Relaxed structures: P63/mmc Mg(0001) on P4/mmm Sr2Nb5O9(001)

12 cells of Mg(0001) on 6 of Sr2Nb5O9(001), with [11-20] along [120]; the film is strained by +3.6% and −3.2% in the plane and −0.1% along its normal. The learned potential PET-MAD placed the film on the substrate, for up to three pairs of terminations. DFT then relaxed up to 6 Å on each side of the interface, with the rest of the substrate held and the rest of the film rigid, and the same atoms of each slab alone.

The interface (Mg60Nb30O54Sr12), relaxed in r2SCAN+rVV10:
156
Lattice="4.14 8.28 0 -8.28 8.28 0 0 0 35.84" pbc="T T F"
O -2.095 6.194 6.608
O 2.045 6.194 6.608
O -6.235 10.334 6.608
O -2.095 10.334 6.608
O 2.045 10.334 6.608
O -2.095 14.474 6.608
Sr -4.123 4.144 6.944
Sr 0.017 4.144 6.944
Sr -8.263 8.284 6.944
Sr -4.123 8.284 6.944
Sr 0.017 8.284 6.944
Sr -4.123 12.424 6.944
Nb -2.069 2.069 8.557
O -0.003 2.071 8.555
O -2.065 4.136 8.554
Nb -6.209 6.209 8.557
O -4.143 6.211 8.555
Nb -2.069 6.209 8.557
O -0.003 6.211 8.555
Nb 2.071 6.209 8.557
O -6.205 8.276 8.554
O -2.065 8.276 8.554
O 2.075 8.276 8.554
Nb -6.209 10.349 8.557
Nb -2.069 10.349 8.557
O -4.143 10.351 8.555
O -0.003 10.351 8.555
O -6.205 12.416 8.554
O -2.065 12.416 8.554
O -4.143 14.491 8.555
O -2.079 6.204 10.511
O 2.061 6.204 10.511
O -6.219 10.344 10.511
O -2.079 10.344 10.511
O 2.061 10.344 10.511
O -2.079 14.484 10.511
Sr -4.135 4.143 10.739
Sr 0.005 4.143 10.739
Sr -8.275 8.284 10.739
Sr -4.135 8.284 10.739
Sr 0.005 8.284 10.739
Sr -4.135 12.424 10.739
O -0.002 2.057 12.418
O -2.068 4.142 12.448
O 2.069 8.277 12.441
O -4.142 14.502 12.447
O -4.141 6.21 12.464
O -0.002 6.21 12.461
O -6.211 8.276 12.453
O -2.07 8.279 12.468
O -4.141 10.345 12.463
O -0.004 10.351 12.454
O -6.206 12.42 12.455
O -2.079 12.418 12.457
Nb -2.071 6.213 12.619
Nb 2.068 6.211 12.613
Nb -6.212 10.346 12.614
Nb -2.074 10.346 12.619
Nb 2.068 10.348 12.612
Nb -2.073 14.487 12.619
Nb 0.003 2.089 14.547
Nb -2.068 4.139 14.591
O 0.004 4.142 14.579
Nb -4.137 6.202 14.612
Nb 0.007 6.212 14.609
Nb -6.19 8.275 14.583
O -4.139 8.273 14.61
Nb -2.071 8.272 14.625
O -0.004 8.282 14.605
Nb 2.045 8.283 14.573
Nb -4.148 10.342 14.608
Nb -0.005 10.356 14.596
Nb -6.209 12.419 14.601
O -4.144 12.417 14.595
Nb -2.077 12.432 14.605
O -0.003 12.42 14.578
Nb -4.146 14.473 14.582
O 4.137 8.28 14.7
O -0.007 1.99 16.639
Nb -2.035 6.189 16.644
Nb -2.09 10.348 16.64
Nb -6.176 10.374 16.624
Nb 2.006 10.391 16.593
O -1.985 4.129 16.701
Nb -6.165 6.173 16.651
O -4.116 6.153 16.722
O 0.009 6.21 16.724
Nb 2.034 6.165 16.673
O -6.294 8.279 16.736
O -2.05 8.269 16.718
O 2.123 8.295 16.707
O -4.144 10.32 16.716
O -0.027 10.411 16.707
O -6.215 12.406 16.721
O -2.149 12.421 16.71
O -4.14 14.617 16.697
Mg -0.023 0.066 17.146
Mg -1.494 3.609 18.927
Mg -3.909 5.819 18.866
Mg -1.963 8.252 18.852
Mg -4.072 10.292 18.88
Mg -0.159 10.81 18.867
Mg -6.296 12.156 18.916
Mg -2.384 12.646 18.893
Mg 0.043 6.106 18.982
Mg -6.001 8.12 19.017
Mg 1.72 8.554 19.005
Mg -4.477 14.641 19.199
Mg -0.111 1.431 20.748
Mg -3.767 7.567 21.414
Mg -2.234 10.236 21.421
Mg -2.072 4.941 21.503
Mg -0.564 7.618 21.532
Mg -4.159 12.738 21.484
Mg -0.897 12.922 21.522
Mg 0.847 4.445 21.58
Mg -5.547 10.064 21.571
Mg 1.037 10.258 21.576
Mg -6.881 7.196 21.669
Mg 2.408 7.27 21.687
Mg -0.028 0.088 24.096
Mg -1.753 2.848 24.096
Mg 1.352 2.848 24.096
Mg -3.478 5.608 24.096
Mg -0.373 5.608 24.096
Mg 2.732 5.608 24.096
Mg -5.203 8.368 24.096
Mg -2.098 8.368 24.096
Mg 1.007 8.368 24.096
Mg -3.823 11.128 24.096
Mg -0.718 11.128 24.096
Mg -2.443 13.888 24.096
Mg -0.244 1.872 26.686
Mg -1.969 4.632 26.686
Mg 1.136 4.632 26.686
Mg -6.799 7.392 26.686
Mg -3.694 7.392 26.686
Mg -0.589 7.392 26.686
Mg 2.516 7.392 26.686
Mg -5.419 10.152 26.686
Mg -2.314 10.152 26.686
Mg 0.791 10.152 26.686
Mg -4.039 12.912 26.686
Mg -0.934 12.912 26.686
Mg -0.025 0.091 29.297
Mg -1.75 2.851 29.297
Mg 1.355 2.851 29.297
Mg -3.474 5.611 29.297
Mg -0.369 5.611 29.297
Mg 2.736 5.611 29.297
Mg -5.199 8.371 29.297
Mg -2.094 8.371 29.297
Mg 1.01 8.371 29.297
Mg -3.82 11.131 29.297
Mg -0.715 11.131 29.297
Mg -2.439 13.891 29.297

The strained slab of P63/mmc Mg(0001) alone (Mg60), relaxed in r2SCAN+rVV10:
60
Lattice="4.14 8.28 0 -8.28 8.28 0 0 0 24" pbc="T T F"
Mg 0.003 0.088 6.868
Mg -1.723 2.847 6.865
Mg 1.382 2.848 6.867
Mg -3.448 5.605 6.866
Mg -0.343 5.607 6.868
Mg 2.763 5.607 6.87
Mg -5.173 8.366 6.867
Mg -2.067 8.366 6.868
Mg 1.038 8.366 6.869
Mg -3.792 11.126 6.868
Mg -0.688 11.126 6.867
Mg -2.413 13.887 6.867
Mg -0.24 1.862 9.444
Mg -1.964 4.62 9.444
Mg 1.142 4.62 9.446
Mg -6.794 7.378 9.444
Mg -3.689 7.379 9.444
Mg -0.583 7.38 9.445
Mg 2.522 7.38 9.445
Mg -5.415 10.138 9.443
Mg -2.31 10.139 9.445
Mg 0.796 10.14 9.444
Mg -4.033 12.898 9.445
Mg -0.928 12.9 9.443
Mg 0 0.086 12
Mg -1.725 2.846 12
Mg 1.38 2.846 12
Mg -3.45 5.606 12
Mg -0.345 5.606 12
Mg 2.76 5.606 12
Mg -5.175 8.366 12
Mg -2.07 8.366 12
Mg 1.035 8.366 12
Mg -3.795 11.126 12
Mg -0.69 11.126 12
Mg -2.415 13.886 12
Mg -0.216 1.87 14.591
Mg -1.941 4.63 14.591
Mg 1.164 4.63 14.591
Mg -6.771 7.39 14.591
Mg -3.666 7.39 14.591
Mg -0.561 7.39 14.591
Mg 2.544 7.39 14.591
Mg -5.391 10.15 14.591
Mg -2.286 10.15 14.591
Mg 0.819 10.15 14.591
Mg -4.011 12.91 14.591
Mg -0.906 12.91 14.591
Mg 0.004 0.089 17.201
Mg -1.721 2.849 17.201
Mg 1.384 2.849 17.201
Mg -3.446 5.609 17.201
Mg -0.341 5.609 17.201
Mg 2.764 5.609 17.201
Mg -5.171 8.369 17.201
Mg -2.066 8.369 17.201
Mg 1.039 8.369 17.201
Mg -3.791 11.129 17.201
Mg -0.686 11.129 17.201
Mg -2.411 13.889 17.201

The interface (Mg60Nb30O54Sr12), relaxed in r2SCAN+rVV10:
156
Lattice="4.14 8.28 0 -8.28 8.28 0 0 0 38.4" pbc="T T F"
O 0.001 2.073 7.426
O -2.075 4.143 7.424
O 2.065 4.143 7.424
O -4.139 6.213 7.426
O 0.001 6.213 7.426
O -6.215 8.283 7.424
O -2.075 8.283 7.424
O 2.065 8.283 7.424
O -4.139 10.353 7.426
O 0.001 10.353 7.426
O -2.075 12.423 7.424
O -4.139 14.493 7.426
Nb -2.065 2.077 7.545
Nb -6.205 6.217 7.545
Nb -2.065 6.217 7.545
Nb 2.075 6.217 7.545
Nb -6.205 10.357 7.545
Nb -2.065 10.357 7.545
Nb 0.001 2.069 9.484
Nb -2.067 4.134 9.485
Nb -4.139 6.209 9.484
Nb 0.001 6.209 9.484
Nb -6.207 8.274 9.485
Nb -2.067 8.274 9.485
Nb 2.073 8.274 9.485
Nb -4.139 10.349 9.484
Nb 0.001 10.349 9.484
Nb -6.207 12.414 9.485
Nb -2.068 12.414 9.485
Nb -4.139 14.489 9.484
O -4.139 4.139 9.607
O 0.001 4.139 9.607
O -8.279 8.279 9.607
O -4.139 8.279 9.607
O 0.001 8.279 9.607
O -4.139 12.419 9.607
Nb -2.068 2.071 11.524
Nb -6.208 6.211 11.524
Nb -2.068 6.211 11.524
Nb 2.072 6.211 11.524
Nb -6.208 10.351 11.524
Nb -2.068 10.351 11.524
O 0 2.07 11.674
O -2.07 4.14 11.674
O 2.07 4.14 11.674
O -4.14 6.21 11.674
O 0 6.21 11.674
O -6.21 8.28 11.674
O -2.07 8.28 11.674
O 2.07 8.28 11.674
O -4.14 10.35 11.674
O 0 10.35 11.674
O -2.07 12.42 11.674
O -4.14 14.49 11.674
Sr 0.016 4.147 13.389
Sr -8.268 8.285 13.423
Sr -4.135 8.283 13.397
Sr -0.009 8.292 13.429
Sr -0.014 12.413 13.39
Sr -4.139 12.455 13.43
O -2.047 2.198 13.625
O 1.959 6.141 13.553
O -6.087 6.201 13.594
O -6.188 10.343 13.626
O -2.081 10.409 13.576
O -2.107 6.104 13.675
O -4.151 14.539 15.257
O -2.104 8.302 15.369
O 2.054 8.291 15.4
O -0.004 2.085 15.527
Nb 2.071 6.245 15.492
Nb -2.085 10.385 15.53
O 0.029 10.405 15.487
Nb -2.052 2.109 15.567
O 2.066 4.14 15.55
Nb -6.188 6.233 15.557
Nb -2.075 6.236 15.623
O 0.002 6.235 15.609
O -6.167 8.289 15.56
Nb -6.215 10.363 15.572
O -4.144 10.398 15.644
O -2.072 12.424 15.556
O -2.051 4.168 15.847
O -4.146 6.203 15.752
Sr -0.01 8.38 17.239
Sr -4.168 16.447 17.225
Sr 0.136 4.199 17.313
Sr -4.016 8.388 17.301
O 2.32 6.203 17.369
O -1.879 10.203 17.404
Sr -0.133 12.327 17.367
Sr -4.181 12.598 17.354
O -2.471 14.436 17.39
O 2.08 10.067 17.519
O -6.383 10.326 17.542
O -1.988 6.656 17.565
Mg -1.954 6.732 19.618
Mg -6.628 10.124 19.573
Mg 2.279 10.07 19.555
Mg -5.012 7.214 20.61
Mg 1.08 7.191 20.59
Mg -0.719 9.845 20.588
Mg -3.761 10.041 20.655
Mg -2.358 12.769 20.706
Mg -4.032 15.671 20.703
Mg -0.278 4.241 20.754
Mg -3.415 4.331 20.782
Mg -5.455 12.774 20.768
Mg -0.619 6.223 23.119
Mg -2.333 8.905 23.13
Mg -5.477 9.015 23.122
Mg -0.279 0.793 23.191
Mg -3.704 6.183 23.228
Mg 2.512 6.276 23.219
Mg 0.798 8.978 23.184
Mg -0.938 11.673 23.23
Mg -2.652 14.521 23.213
Mg -1.942 3.426 23.261
Mg 1.195 3.466 23.257
Mg -4.005 11.738 23.268
Mg -3.471 4.435 25.765
Mg -0.366 4.435 25.765
Mg -5.196 7.195 25.765
Mg -2.091 7.195 25.765
Mg 1.014 7.195 25.765
Mg -6.921 9.955 25.765
Mg -3.816 9.955 25.765
Mg -0.711 9.955 25.765
Mg 2.394 9.955 25.765
Mg -5.541 12.715 25.765
Mg -2.436 12.715 25.765
Mg -4.161 15.475 25.765
Mg -0.237 0.7 28.356
Mg -1.962 3.46 28.356
Mg 1.143 3.46 28.356
Mg -3.687 6.22 28.356
Mg -0.582 6.22 28.356
Mg 2.523 6.22 28.356
Mg -5.412 8.98 28.356
Mg -2.307 8.98 28.356
Mg 0.798 8.98 28.356
Mg -4.032 11.74 28.356
Mg -0.927 11.74 28.356
Mg -2.652 14.5 28.356
Mg -3.468 4.439 30.966
Mg -0.363 4.439 30.966
Mg -5.193 7.199 30.966
Mg -2.088 7.199 30.966
Mg 1.017 7.199 30.966
Mg -6.918 9.959 30.966
Mg -3.813 9.959 30.966
Mg -0.708 9.959 30.966
Mg 2.397 9.959 30.966
Mg -5.538 12.719 30.966
Mg -2.433 12.719 30.966
Mg -4.158 15.479 30.966
